Relaxed point defects in Sr5Ga6O14 (P21/c)

Each is one defect in a periodic cell, named by the atoms that it adds and removes. Nearby atoms may have rearranged, and its site needn't be the most stable one. Unless it was free, the lattice is the bulk crystal's, which may come from another functional.

One interstitial C atom (CGa24O56Sr20, charge +4), loosely relaxed in r2SCAN:
101
Lattice="8.1556 -8.1909 -0.0253 -8.1556 -8.1909 0.0253 -7.7473 0 -10.861" pbc="T T T"
Sr -9.096 -2.766 -10.811
Sr -15.582 -7.993 -10.69
Sr -8.996 -11.651 -10.524
O -8.725 -14.085 -9.803
O -2.817 -11.92 -9.638
O -3.039 -8.26 -9.624
O -5.03 -5.981 -9.554
O -5.255 -14.45 -9.4
O -11.024 -11.074 -9.253
O -5.881 -8.917 -9.326
O -6.435 -11.711 -9.162
O -5.677 -1.048 -9.176
O -8.535 -9.63 -9.093
O -0.393 -9.402 -9.09
O -9.338 -6.234 -9.112
O -7.378 -3.71 -9.099
O -10.84 -7.891 -9.01
Ga -4.614 -7.708 -8.861
Ga -10.19 -9.635 -8.385
Ga -13.031 -7.774 -8.378
C -9.913 -7.124 -8.365
Ga -6.872 -10.109 -8.305
Ga -1.918 -8.775 -8.279
Ga -7.044 -2.009 -8.234
Ga -5.731 -13.097 -8.131
Ga -8.412 -4.835 -8.078
Ga -0.637 -6.012 -8.018
Ga -2.942 -11.718 -7.843
Ga -5.399 -5.415 -7.817
Ga -3.028 -3.661 -7.549
O -7.162 -13.753 -7.169
O -2.928 -9.95 -7.223
O -9.648 -7.339 -7.171
O -7.099 -5.728 -7.178
O -1.165 -7.568 -7.078
O -4.583 -7.039 -7.125
O -1.773 -4.863 -7.101
O -4.403 -12.518 -6.993
O -4.741 -3.925 -7.037
O -1.442 -12.383 -6.887
O -4.704 -15.9 -6.654
O -10.596 -10.23 -6.708
O 1.059 -10.057 -6.462
O -6.954 -9.973 -6.501
Sr -6.528 -7.603 -5.791
Sr 1.246 -7.385 -5.611
Sr -1.203 -9.638 -5.483
Sr 0.066 -4.005 -5.472
Sr -3.224 -14.333 -5.372
Sr -4.723 -1.853 -5.392
Sr -4.686 -10.432 -5.281
Sr -2.892 -6.418 -5.326
Sr -9.298 -8.887 -5.09
Sr -7.644 -4.443 -5.116
O -8.82 -6.512 -4.386
O -0.576 -6.146 -4.342
O -3.099 -8.747 -4.207
O -3.229 -0.315 -4.151
O -3.184 -4.201 -4.064
O -5.295 -6.232 -4.027
O -3.351 -12.158 -3.943
O 2.917 -6.222 -3.856
O -5.984 -3.331 -3.762
O -6.246 -11.686 -3.723
O -0.593 -11.018 -3.664
O -6.519 -8.889 -3.708
O 1.447 -8.799 -3.593
O -0.716 -2.519 -3.63
Ga -4.788 -4.604 -3.206
Ga -4.912 -12.761 -3.048
Ga 0.994 -10.433 -2.855
Ga -7.21 -10.377 -2.807
Ga -2.077 -3.471 -2.812
Ga -2.054 -11.664 -2.727
Ga -5.78 -7.496 -2.725
Ga -0.725 -14.671 -2.593
Ga 2.316 -7.469 -2.634
Ga -0.647 -6.227 -2.548
Ga -2.904 -8.665 -2.406
Ga 5.092 -8.705 -2.398
O -7.182 -6.72 -1.801
O -1.348 -13.086 -1.74
O -2.921 -2.236 -1.715
O 6.508 -7.761 -1.63
O -1.73 -7.455 -1.649
O 0.958 -6.646 -1.65
O -1.23 -4.672 -1.613
O -2.504 -10.298 -1.518
O -4.495 -8.074 -1.526
O 3.567 -8.102 -1.456
O -4.743 -4.579 -1.4
O -4.639 -12.6 -1.256
O 0.894 -10.585 -1.037
O 0.969 -2.177 -1.009
Sr 1.332 -13.016 -0.449
Sr -4.747 -10.255 -0.27
Sr 4.92 -6.256 -0.276
Sr 1.352 -4.713 -0.33
Sr 0.084 -8.425 -0.209
Sr -3.319 -5.984 -0.202
Sr 3.34 -10.365 -0.086

One interstitial C atom (CGa24O56Sr20), loosely relaxed in r2SCAN:
101
Lattice="8.1556 -8.1909 -0.0253 -8.1556 -8.1909 0.0253 -7.7473 0 -10.861" pbc="T T T"
Sr -12.527 -10.217 -10.828
Sr -4.404 -10.233 -10.799
Sr -15.707 -8.098 -10.771
Sr -9.091 -11.542 -10.465
Sr -9.041 -3.355 -10.465
O -13.67 -6.445 -10.3
O -8.663 -14.036 -9.813
O -8.664 -5.929 -9.824
O -3.047 -11.896 -9.52
O -11.197 -11.784 -9.481
O -11.2 -8.345 -9.351
O -3.097 -8.261 -9.413
O -5.031 -6.007 -9.349
O -6.522 -11.56 -9.189
O -5.927 -8.807 -9.216
C -5.202 -14.425 -9.134
O -8.608 -9.644 -9.11
O -0.446 -9.614 -9.138
O -6.64 -3.535 -9.068
O -5.825 -0.841 -9.084
Ga -4.655 -7.662 -8.547
Ga -6.977 -10.001 -8.264
Ga -12.705 -7.908 -8.31
Ga -1.851 -8.86 -8.205
Ga -7.018 -1.926 -8.196
Ga -5.704 -12.826 -8.115
Ga -9.967 -8.916 -8.121
Ga -5.684 -4.796 -8.091
Ga -8.712 -5.967 -8.009
Ga -0.561 -5.916 -8.028
Ga -2.871 -11.788 -7.72
Ga -2.899 -3.587 -7.705
O -7.081 -13.672 -7.153
O -1.033 -7.525 -7.198
O -7.066 -5.601 -7.157
O -9.189 -7.556 -7.132
O -1.645 -4.768 -7.051
O -2.457 -10.12 -6.967
O -9.77 -4.776 -7.03
O -4.471 -12.273 -6.855
O -10.574 -10.156 -6.866
O -4.489 -4.123 -6.866
O -4.513 -7.7 -6.75
O -4.448 -16.113 -6.535
O -7.044 -9.979 -6.451
O 1.028 -10.019 -6.412
Sr -6.641 -7.464 -5.755
Sr 1.52 -7.382 -5.769
Sr -3.103 -14.351 -5.411
Sr 0.205 -12.299 -5.413
Sr -8.006 -12.215 -5.403
Sr -4.627 -10.189 -5.39
Sr -3.101 -6.175 -5.44
Sr -4.627 -1.992 -5.333
Sr -1.076 -8.937 -5.155
Sr -9.274 -8.908 -5.029
O -8.891 -6.389 -4.388
O -0.647 -6.358 -4.431
O -3.183 -8.642 -4.135
O -3.283 -12.166 -3.976
O -3.271 -3.98 -3.966
O -3.191 -0.475 -3.997
O -5.215 -6.225 -3.942
O 2.95 -6.212 -3.94
O -6.154 -11.609 -3.768
O 1.986 -11.631 -3.748
O -0.669 -10.753 -3.67
O -6.642 -8.825 -3.668
O 1.571 -8.791 -3.725
O -0.68 -2.569 -3.601
Ga -4.857 -12.741 -3.112
Ga -4.842 -4.574 -3.126
Ga 0.981 -10.331 -2.868
Ga -7.167 -10.392 -2.779
Ga -2.059 -11.565 -2.745
Ga -5.822 -7.469 -2.688
Ga 2.369 -7.463 -2.686
Ga -2.083 -3.375 -2.691
Ga -0.762 -14.532 -2.6
Ga -0.699 -6.297 -2.619
Ga -3.015 -8.687 -2.342
Ga 5.136 -8.679 -2.231
O -1.221 -12.902 -1.761
O -7.24 -6.662 -1.826
O 0.948 -6.671 -1.783
O -1.743 -7.523 -1.677
O -1.247 -4.734 -1.725
O -1.734 -15.722 -1.553
O -2.655 -10.323 -1.493
O -4.579 -8.102 -1.489
O 3.554 -8.06 -1.413
O -2.688 -2.157 -1.418
O -4.683 -4.549 -1.326
O 3.477 -4.535 -1.338
O 0.936 -10.332 -1.058
O 0.965 -2.258 -0.99
Sr 1.206 -12.793 -0.627
Sr 1.353 -4.798 -0.337
Sr -3.245 -6.175 -0.127
Sr 0.043 -8.158 -0.009
Sr 4.855 -6.121 -0.022

One interstitial C atom (CGa24O56Sr20, charge -2), loosely relaxed in r2SCAN:
101
Lattice="8.1556 -8.1909 -0.0253 -8.1556 -8.1909 0.0253 -7.7473 0 -10.861" pbc="T T T"
Sr -4.455 -10.255 -10.799
Sr -12.527 -10.176 -10.836
Sr -8.084 -8.155 -10.802
Sr -15.681 -8.072 -10.734
Sr -9.193 -11.363 -10.585
Sr -8.946 -3.314 -10.494
O -10.551 -8.38 -10.39
O -8.502 -5.819 -9.907
O -8.651 -13.998 -9.829
O -2.948 -11.806 -9.578
O -5.244 -14.281 -9.394
O -11.196 -11.673 -9.427
O -3.075 -8.295 -9.429
O -5.982 -8.729 -9.27
O -4.919 -5.953 -9.314
O -6.169 -11.556 -9.156
O -0.386 -9.579 -9.145
O -13.911 -8.877 -9.138
C -10.739 -7.9 -9.071
O -6.493 -3.433 -9.086
O -8.531 -9.897 -8.891
Ga -4.644 -7.655 -8.594
Ga -12.603 -7.644 -8.481
Ga -6.821 -10.057 -8.263
Ga -1.841 -8.912 -8.208
Ga -9.075 -6.308 -8.188
Ga -6.904 -1.819 -8.236
Ga -5.643 -13.004 -8.123
Ga -5.73 -4.797 -8.058
Ga -0.581 -5.942 -8.045
Ga -2.823 -11.88 -7.78
Ga -9.842 -9.048 -7.843
Ga -2.915 -3.59 -7.657
O -7.128 -13.602 -7.178
O -1.006 -7.569 -7.208
O -7.1 -5.656 -7.238
O -9.808 -4.936 -7.087
O -1.744 -4.887 -7.08
O -2.387 -10.216 -6.976
O -4.394 -12.43 -6.896
O -8.904 -7.72 -6.855
O -4.441 -7.76 -6.803
O -4.523 -4.087 -6.836
O -4.602 -15.851 -6.67
O -10.429 -10.326 -6.579
O 1.081 -9.95 -6.453
O -6.818 -10.064 -6.45
Sr -6.614 -7.531 -5.883
Sr 1.443 -7.306 -5.756
Sr -8.157 -12.052 -5.535
Sr -7.981 -4.186 -5.53
Sr -3.185 -14.326 -5.409
Sr -4.567 -10.289 -5.442
Sr -3.147 -6.205 -5.422
Sr -4.662 -1.941 -5.371
Sr -1.073 -8.94 -5.113
Sr -9.271 -8.753 -4.75
O -0.653 -6.267 -4.477
O -8.985 -6.257 -4.291
O -3.241 -8.65 -4.182
O -3.399 -12.192 -4.002
O 4.838 -8.598 -4.005
O -5.331 -6.208 -3.981
O -3.337 -4.025 -3.957
O 1.965 -11.58 -3.857
O 2.845 -6.227 -3.886
O -6.211 -11.581 -3.775
O -0.727 -10.867 -3.731
O 1.416 -8.806 -3.675
O -6.876 -8.764 -3.644
O -0.738 -2.588 -3.589
Ga -4.949 -4.561 -3.152
Ga -4.961 -12.749 -3.09
Ga 0.9 -10.424 -2.864
Ga -2.155 -11.589 -2.8
Ga -7.23 -10.4 -2.768
Ga -5.972 -7.425 -2.733
Ga -0.714 -6.235 -2.662
Ga -2.153 -3.387 -2.707
Ga 2.257 -7.495 -2.646
Ga -0.823 -14.451 -2.516
Ga -3.139 -8.623 -2.364
Ga 5.054 -8.667 -2.211
O -1.839 -7.442 -1.87
O -1.434 -12.902 -1.687
O 0.853 -6.711 -1.729
O -7.291 -6.58 -1.744
O -1.284 -4.701 -1.733
O -2.757 -10.304 -1.622
O -4.749 -8.091 -1.558
O 6.411 -7.575 -1.585
O -2.767 -2.158 -1.453
O 3.489 -8.046 -1.389
O -4.818 -4.514 -1.353
O 3.437 -4.535 -1.325
O 0.798 -10.482 -1.051
O 0.923 -2.232 -0.981
Sr 1.242 -12.925 -0.303
Sr 1.352 -4.904 -0.238
Sr -3.304 -6.039 -0.109
Sr 4.877 -6.082 -0.024

One interstitial C atom (CGa24O56Sr20, charge -1, atomic moments summing to 0.6 μB), loosely relaxed in r2SCAN:
101
Lattice="8.1556 -8.1909 -0.0253 -8.1556 -8.1909 0.0253 -7.7473 0 -10.861" pbc="T T T"
Sr -7.719 -16.317 -10.809
Sr -4.435 -10.275 -10.787
Sr -7.998 -8.183 -10.797
Sr -9.31 -11.251 -10.65
O -10.587 -8.666 -10.458
Sr -9.002 -3.346 -10.504
O -8.653 -14.001 -9.845
O -8.596 -5.918 -9.79
O -2.95 -11.865 -9.54
O -5.148 -14.26 -9.396
O -11.256 -11.724 -9.431
O -3.076 -8.267 -9.444
O -4.955 -5.945 -9.351
O -5.981 -8.71 -9.254
C -11.016 -8.377 -9.228
O -5.977 -0.654 -9.205
O -6.095 -11.542 -9.123
O -0.485 -9.662 -9.126
O -6.514 -3.445 -9.09
O -8.501 -9.891 -8.908
Ga -12.756 -7.725 -8.574
Ga -4.64 -7.63 -8.607
Ga -6.799 -10.059 -8.253
Ga -1.878 -8.883 -8.188
Ga -7.003 -1.845 -8.228
Ga -5.572 -13 -8.113
Ga -0.547 -5.934 -8.061
Ga -5.591 -4.721 -8.094
Ga -8.603 -6.021 -7.972
Ga -9.804 -8.999 -7.894
Ga -2.778 -11.854 -7.743
Ga -2.832 -3.549 -7.668
O -7.074 -13.62 -7.203
O -0.963 -7.567 -7.226
O -6.946 -5.579 -7.164
O -1.683 -4.86 -7.079
O -2.447 -10.17 -6.953
O -8.866 -7.626 -7.007
O -9.681 -4.831 -7.026
O -4.328 -12.471 -6.865
O -4.559 -15.91 -6.762
O -4.41 -7.682 -6.817
O -4.442 -4.049 -6.828
O -10.363 -10.267 -6.607
O -6.811 -10.029 -6.435
O 1.083 -9.987 -6.439
Sr -6.533 -7.544 -5.826
Sr 1.472 -7.348 -5.807
Sr -8.092 -12.087 -5.527
Sr -3.165 -14.345 -5.448
Sr -4.549 -10.309 -5.417
Sr -3.139 -6.139 -5.404
Sr -7.869 -4.138 -5.387
Sr -4.627 -1.948 -5.373
Sr -1.098 -8.905 -5.102
Sr -9.227 -8.755 -4.826
O -0.674 -6.3 -4.464
O -8.944 -6.269 -4.317
O -3.276 -8.597 -4.178
O -3.389 -12.238 -4.031
O -3.27 -0.401 -4.032
O -5.366 -6.166 -3.937
O 2.836 -6.238 -3.922
O -3.34 -4.027 -3.912
O -6.194 -11.572 -3.781
O 2.006 -11.518 -3.767
O -0.726 -10.83 -3.714
O 1.381 -8.782 -3.696
O -6.858 -8.754 -3.619
O -0.734 -2.58 -3.621
Ga -4.956 -12.767 -3.116
Ga -4.939 -4.54 -3.071
Ga -2.161 -11.595 -2.837
Ga -7.234 -10.402 -2.781
Ga 0.89 -10.369 -2.825
Ga 2.241 -7.486 -2.668
Ga -5.986 -7.398 -2.684
Ga -2.121 -3.384 -2.704
Ga -0.746 -6.27 -2.649
Ga -0.832 -14.435 -2.537
Ga -3.176 -8.617 -2.359
Ga 5.041 -8.666 -2.256
O -1.864 -7.457 -1.797
O -1.426 -12.877 -1.703
O -2.878 -10.341 -1.701
O 0.836 -6.733 -1.722
O -7.329 -6.586 -1.708
O -1.258 -4.711 -1.726
O 6.348 -7.526 -1.623
O -4.756 -8.052 -1.508
O -2.738 -2.142 -1.459
O 3.464 -8.091 -1.432
O 3.383 -4.564 -1.342
O -4.835 -4.52 -1.271
O 0.753 -10.437 -1.016
O 0.866 -2.266 -0.995
Sr 1.164 -12.922 -0.255
Sr 1.305 -4.901 -0.273
Sr -3.382 -6.092 -0.052
Sr -4.912 -10.233 0.003
Sr 4.865 -6.059 -0.036

One interstitial C atom (CGa24O56Sr20, charge +1, atomic moments summing to 0.6 μB), loosely relaxed in r2SCAN:
101
Lattice="8.1556 -8.1909 -0.0253 -8.1556 -8.1909 0.0253 -7.7473 0 -10.861" pbc="T T T"
Sr -4.397 -10.243 -10.846
Sr -15.71 -8.133 -10.768
Sr -2.793 -6.215 -10.834
Sr -12.381 -10.081 -10.696
Sr -8.966 -11.668 -10.48
Sr -9.047 -3.318 -10.502
O -8.595 -14.178 -9.852
O -8.66 -6.003 -9.831
O -11.155 -11.856 -9.592
O -3.018 -11.863 -9.579
O -3.09 -8.311 -9.44
O -5.086 -14.282 -9.336
O -5.987 -8.773 -9.343
O -11.222 -8.241 -9.309
O -4.935 -5.99 -9.288
O -0.436 -9.603 -9.152
O -6.421 -11.629 -9.118
O -8.652 -9.729 -9.13
O -5.855 -0.746 -9.097
O -6.729 -3.58 -8.87
Ga -4.665 -7.712 -8.601
Ga -12.803 -7.697 -8.425
Ga -6.964 -10.006 -8.342
Ga -1.865 -8.915 -8.203
Ga -7.017 -1.881 -8.173
Ga -5.657 -12.994 -8.097
Ga -9.983 -8.927 -8.124
Ga -0.538 -6.061 -8.065
Ga -8.68 -6.024 -8.015
Ga -5.663 -4.814 -8.009
Ga -2.815 -11.867 -7.787
Ga -2.911 -3.633 -7.802
O -7.094 -13.735 -7.195
O -1.052 -7.604 -7.167
O -7.032 -5.704 -7.159
O -1.714 -4.902 -7.226
O -9.168 -7.598 -7.139
O -9.713 -4.814 -7.058
O -2.417 -10.21 -6.99
O -4.378 -12.426 -6.912
O -10.562 -10.221 -6.911
O -4.452 -4.107 -6.856
O -4.464 -7.818 -6.813
O -4.518 -15.876 -6.655
O -7.031 -9.931 -6.542
O 1.073 -9.94 -6.386
Sr -6.588 -7.555 -5.832
Sr -8.222 -12.081 -5.715
Sr 1.493 -7.325 -5.672
Sr -4.543 -10.203 -5.601
Sr -3.085 -6.245 -5.466
Sr -3.142 -14.265 -5.407
Sr -7.894 -4.157 -5.416
Sr -4.628 -1.969 -5.393
Sr -1.046 -8.999 -5.102
Sr -9.318 -8.756 -4.99
O -6.208 -11.644 -4.394
O -0.662 -6.376 -4.444
O -8.956 -6.29 -4.329
O -3.217 -8.698 -4.153
O -5.255 -6.254 -3.981
O -3.233 -4.07 -4.005
O -3.28 -0.409 -4.025
O -3.411 -12.089 -3.907
O 2.925 -6.206 -3.804
O -6.088 -3.43 -3.805
O -0.745 -2.563 -3.783
O -6.86 -8.709 -3.725
O -0.665 -10.895 -3.649
O 1.501 -8.837 -3.629
Ga -5.088 -12.624 -3.34
Ga -7.132 -10.469 -3.264
Ga -4.819 -4.612 -3.169
Ga 0.998 -10.47 -2.851
Ga -2.056 -3.401 -2.761
Ga -2.126 -11.536 -2.713
Ga -5.916 -7.449 -2.719
Ga 2.317 -7.509 -2.619
Ga -0.716 -6.258 -2.635
Ga -0.81 -14.488 -2.542
Ga -3.112 -8.626 -2.358
Ga 5.118 -8.684 -2.265
O -7.266 -6.597 -1.762
O -1.571 -12.989 -1.685
O -1.872 -7.414 -1.72
O 0.882 -6.754 -1.725
O -1.148 -4.668 -1.743
C -6.471 -11.031 -1.608
O 6.459 -7.616 -1.586
O 2.694 -3.87 -1.569
O -2.6 -10.23 -1.461
O -4.694 -8.073 -1.482
O -2.683 -2.173 -1.499
O 3.576 -8.026 -1.381
O -4.642 -4.585 -1.369
O 0.915 -10.574 -1.036
O 1.13 -2.55 -0.462
Sr 1.466 -13.01 -0.33
Sr -0.18 -8.373 -0.172
Sr -3.297 -6.11 0.005
Sr 1.185 -5.105 -0.031

One interstitial C atom (CGa24O56Sr20, charge +3, atomic moments summing to 0.5 μB), loosely relaxed in r2SCAN:
101
Lattice="8.1556 -8.1909 -0.0253 -8.1556 -8.1909 0.0253 -7.7473 0 -10.861" pbc="T T T"
Sr -9.091 -2.769 -10.803
Sr -15.572 -7.992 -10.675
Sr -8.998 -11.658 -10.516
O -8.724 -14.092 -9.801
O -2.829 -11.916 -9.644
O -3.049 -8.267 -9.631
O -5.031 -5.983 -9.556
O -5.272 -14.453 -9.414
O -11.028 -11.124 -9.26
O -5.891 -8.92 -9.328
O -6.433 -11.715 -9.162
O -5.683 -1.05 -9.183
O -8.545 -9.651 -9.093
O -0.398 -9.403 -9.086
O -9.316 -6.226 -9.123
O -7.363 -3.706 -9.101
O -10.844 -7.85 -9.021
Ga -4.624 -7.712 -8.862
Ga -10.224 -9.635 -8.409
Ga -13.004 -7.78 -8.388
C -9.925 -7.087 -8.364
Ga -6.884 -10.114 -8.303
Ga -1.927 -8.776 -8.284
Ga -7.036 -2.009 -8.231
Ga -5.728 -13.106 -8.135
Ga -8.399 -4.833 -8.083
Ga -0.638 -6.017 -8.013
Ga -2.941 -11.725 -7.845
Ga -5.392 -5.406 -7.816
Ga -3.024 -3.676 -7.545
O -7.162 -13.752 -7.165
O -2.941 -9.952 -7.23
O -9.658 -7.305 -7.169
O -7.09 -5.722 -7.166
O -1.17 -7.578 -7.072
O -4.582 -7.044 -7.124
O -1.764 -4.873 -7.078
O -4.402 -12.518 -6.987
O -4.733 -3.937 -6.994
O -1.429 -12.366 -6.886
O -4.722 -15.897 -6.651
O -10.59 -10.242 -6.711
O 1.057 -10.052 -6.454
O -6.947 -9.974 -6.495
Sr -6.524 -7.602 -5.795
Sr 1.235 -7.394 -5.619
Sr -1.211 -9.666 -5.497
Sr 0.064 -4.001 -5.477
Sr -3.229 -14.334 -5.384
Sr -4.72 -1.848 -5.405
Sr -4.686 -10.435 -5.288
Sr -2.891 -6.417 -5.326
Sr -9.3 -8.885 -5.114
Sr -7.634 -4.44 -5.117
O -8.814 -6.512 -4.387
O -0.574 -6.14 -4.341
O -3.094 -8.749 -4.211
O -3.223 -0.317 -4.154
O -3.175 -4.207 -4.054
O -5.297 -6.23 -4.024
O -3.349 -12.159 -3.946
O 2.915 -6.222 -3.859
O -5.976 -3.323 -3.761
O -6.244 -11.684 -3.727
O -0.59 -11.021 -3.663
O -6.514 -8.888 -3.711
O 1.444 -8.796 -3.596
O -0.714 -2.508 -3.637
Ga -4.784 -4.602 -3.204
Ga -4.91 -12.762 -3.051
Ga 0.996 -10.428 -2.854
Ga -7.208 -10.375 -2.809
Ga -2.067 -3.466 -2.811
Ga -2.054 -11.665 -2.726
Ga -5.78 -7.495 -2.723
Ga -0.726 -14.672 -2.594
Ga 2.314 -7.468 -2.635
Ga -0.647 -6.221 -2.547
Ga -2.906 -8.667 -2.407
Ga 5.097 -8.703 -2.399
O -7.183 -6.722 -1.798
O -1.347 -13.087 -1.739
O -1.738 -7.446 -1.655
O -2.916 -2.234 -1.713
O 6.507 -7.758 -1.626
O 0.956 -6.648 -1.646
O -1.219 -4.663 -1.613
O -2.503 -10.299 -1.517
O -4.497 -8.078 -1.527
O 3.57 -8.099 -1.461
O -4.744 -4.581 -1.397
O -4.64 -12.604 -1.257
O 0.895 -10.58 -1.037
O 0.972 -2.175 -1.011
Sr 1.331 -13.014 -0.447
Sr -4.742 -10.255 -0.254
Sr 4.919 -6.254 -0.266
Sr 1.353 -4.715 -0.323
Sr 0.062 -8.421 -0.196
Sr -3.323 -5.986 -0.188
Sr 3.335 -10.358 -0.083

One interstitial Ni atom (Ga24NiO56Sr20, charge +2, atomic moments summing to 1.9 μB), loosely relaxed in r2SCAN:
101
Lattice="8.1556 -8.1909 -0.0253 -8.1556 -8.1909 0.0253 -7.7473 0 -10.861" pbc="T T T"
Sr -4.427 -10.28 -10.843
Sr -9.104 -11.646 -10.466
Sr -9.102 -3.336 -10.531
O -8.651 -14.143 -9.843
O -9.05 -5.78 -9.727
O -11.233 -11.802 -9.501
O -3.053 -11.875 -9.373
O -3.126 -8.349 -9.384
O -5.099 -6.064 -9.355
O -5.978 -8.873 -9.251
O -4.814 -14.104 -9.203
O -8.684 -9.674 -9.165
O -14.022 -8.837 -9.234
O -11.089 -7.75 -9.175
O -6.551 -11.641 -9.129
O -0.465 -9.671 -9.107
O -6.437 -3.435 -9.144
Ni -10.998 -5.652 -8.876
Ga -4.708 -7.727 -8.556
Ga -12.841 -7.686 -8.446
Ga -7.047 -10.035 -8.263
Ga -6.949 -1.853 -8.277
Ga -1.85 -8.869 -8.163
Ga -9.954 -8.813 -8.152
Ga -5.7 -12.88 -8.065
Ga -0.55 -5.953 -8.054
Ga -5.589 -4.747 -8.127
Ga -8.601 -6.012 -7.969
Ga -2.837 -3.544 -7.737
Ga -2.942 -11.671 -7.55
O -7.027 -13.828 -7.227
O -8.918 -7.63 -7.151
O -1.105 -7.505 -7.167
O -7.052 -5.435 -7.173
O -10.028 -5.009 -7.173
O -1.525 -4.677 -7.111
O -10.672 -10.042 -6.967
O -4.387 -4.17 -6.874
O -4.549 -12.208 -6.797
O -2.362 -10.111 -6.836
O -4.565 -7.721 -6.759
O -4.55 -15.942 -6.684
O -7.102 -10.025 -6.453
O 1.104 -9.98 -6.493
Sr 1.473 -7.469 -5.759
Sr -6.664 -7.362 -5.723
Sr 0.076 -12.185 -5.482
Sr -3.114 -6.129 -5.514
Sr -7.872 -12.311 -5.42
Sr -4.742 -10.13 -5.352
Sr -4.641 -2.009 -5.409
Sr -3.148 -14.474 -5.273
Sr -9.211 -8.994 -5.07
Sr -1.12 -8.856 -5.038
O -0.649 -6.354 -4.467
O -8.824 -6.373 -4.401
O -3.268 -8.673 -4.131
O -3.195 -0.473 -4.093
O -3.352 -3.989 -4.001
O -3.268 -12.28 -3.939
O 1.917 -11.675 -3.887
O -5.203 -6.284 -3.894
O 2.874 -6.243 -3.921
O -6.121 -11.603 -3.743
O -0.723 -10.758 -3.651
O -6.714 -8.858 -3.674
O 1.494 -8.85 -3.673
O -0.69 -2.689 -3.668
Ga -4.933 -4.578 -3.175
Ga -4.869 -12.781 -3.094
Ga 0.959 -10.45 -2.865
Ga -7.222 -10.446 -2.796
Ga -2.121 -3.429 -2.763
Ga -2.046 -11.658 -2.721
Ga -5.839 -7.548 -2.687
Ga 2.322 -7.512 -2.683
Ga -0.69 -6.349 -2.665
Ga -0.697 -14.541 -2.61
Ga -3.042 -8.841 -2.364
Ga 5.106 -8.707 -2.319
O -1.685 -7.695 -1.813
O 0.911 -6.717 -1.759
O -1.377 -4.838 -1.762
O -1.144 -12.943 -1.738
O -7.208 -6.752 -1.729
O -1.782 -15.721 -1.65
O -2.696 -10.433 -1.469
O -4.597 -8.209 -1.48
O -2.685 -2.179 -1.487
O 3.533 -8.131 -1.446
O -4.752 -4.529 -1.363
O 3.408 -4.59 -1.311
O 0.949 -10.524 -1.049
O 0.844 -2.344 -1.01
Sr -3.266 -6.267 -0.638
Sr 1.288 -13.008 -0.372
Sr 1.297 -4.867 -0.331
Sr 0.057 -8.391 -0.156
Sr -4.892 -10.385 -0.038
Sr 4.809 -6.196 -0.033
Sr -0.018 -0.022 -0.022

One interstitial Ni atom (Ga24NiO56Sr20, charge +4), relaxed in r2SCAN:
101
Lattice="8.1556 -8.1909 -0.0253 -8.1556 -8.1909 0.0253 -7.7473 0 -10.861" pbc="T T T"
Sr -9.003 -11.314 -10.675
Sr -7.62 -8.065 -10.721
Sr -9.101 -3.414 -10.521
O -8.787 -5.804 -9.808
O -0.258 -6.705 -9.674
O -11.4 -8.422 -9.457
O -3.257 -8.264 -9.469
O -4.885 -14.107 -9.391
O -5.293 -6.15 -9.401
O -2.824 -11.067 -9.218
O -14.369 -8.497 -9.221
O -2.199 -4.534 -9.192
O -6.218 -3.389 -9.162
O -8.702 -9.591 -9.104
O -0.408 -9.46 -9.103
O -5.939 -9.099 -9.145
O -6.995 -11.91 -8.973
Ga -12.816 -7.6 -8.562
Ga -4.793 -7.772 -8.54
Ga -2.218 -9.27 -8.359
Ga -6.828 -1.906 -8.402
Ni 0.34 -7.863 -8.326
Ga -5.86 -13.135 -8.164
Ga -7.132 -10.164 -8.204
Ga -10.124 -8.858 -8.186
Ga -0.996 -5.728 -8.201
Ga -5.684 -4.894 -8.094
Ga -8.843 -5.926 -7.999
Ga -2.748 -3.722 -7.568
O -7.237 -14.355 -7.496
Ga -3.081 -11.807 -7.548
O -1.284 -7.59 -7.506
O -9.287 -7.545 -7.171
O -7.211 -5.378 -7.177
O -1.827 -13.023 -7.041
O -10.713 -10.171 -7.005
O -4.435 -4.195 -6.952
O -4.769 -12.334 -6.915
O 0.921 -9.204 -6.889
O -4.483 -15.89 -6.806
O -4.628 -7.619 -6.752
O -2.552 -10.165 -6.745
O -1.531 -4.798 -6.679
O -7.149 -10.044 -6.399
Sr -6.736 -7.311 -5.733
Sr 1.73 -7.283 -5.531
Sr -3.04 -14.523 -5.356
Sr -7.731 -12.398 -5.385
Sr -4.707 -10.068 -5.363
Sr -0.093 -12.34 -5.314
Sr -3.201 -6.16 -5.311
Sr -4.58 -2.049 -5.33
Sr -9.191 -9.111 -5.166
Sr -1.124 -8.797 -5.205
O -8.789 -6.381 -4.428
O -0.561 -6.426 -4.393
O -3.149 -0.525 -4.16
O -3.228 -8.513 -4.13
O -3.146 -12.303 -3.967
O -5.283 -6.181 -3.882
O -3.367 -3.911 -3.934
O -5.98 -11.631 -3.751
O 1.889 -11.642 -3.835
O 3.061 -6.244 -3.78
O -0.709 -10.598 -3.679
O 1.653 -8.865 -3.703
O -6.671 -8.847 -3.687
O -0.589 -2.766 -3.728
Ga -4.936 -4.513 -3.083
Ga -4.707 -12.757 -3.03
Ga -7.124 -10.481 -2.882
Ga -2.013 -11.538 -2.764
Ga 0.952 -10.37 -2.824
Ga -2.04 -3.41 -2.764
Ga -5.836 -7.495 -2.706
Ga -0.7 -14.438 -2.65
Ga 2.351 -7.52 -2.621
Ga -0.7 -6.366 -2.587
Ga -2.998 -8.668 -2.357
Ga 5.124 -8.674 -2.394
O -1.894 -15.541 -1.765
O -1.042 -12.815 -1.78
O -7.258 -6.76 -1.76
O 0.954 -6.712 -1.742
O -1.323 -4.794 -1.736
O -1.695 -7.605 -1.611
O -2.755 -10.344 -1.546
O -4.596 -8.103 -1.491
O -2.442 -2.058 -1.501
O 3.578 -8.18 -1.448
O -4.699 -4.464 -1.273
O 3.526 -4.468 -1.232
O 0.967 -2.377 -1.08
O 0.906 -10.427 -1.002
Sr -0.187 -0.293 -0.472
Sr 1.319 -13.09 -0.376
Sr 1.328 -4.803 -0.407
Sr -4.846 -10.202 -0.168
Sr -3.311 -6.263 -0.194
Sr 3.322 -10.216 -0.064
Sr 4.762 -6.265 -0.067
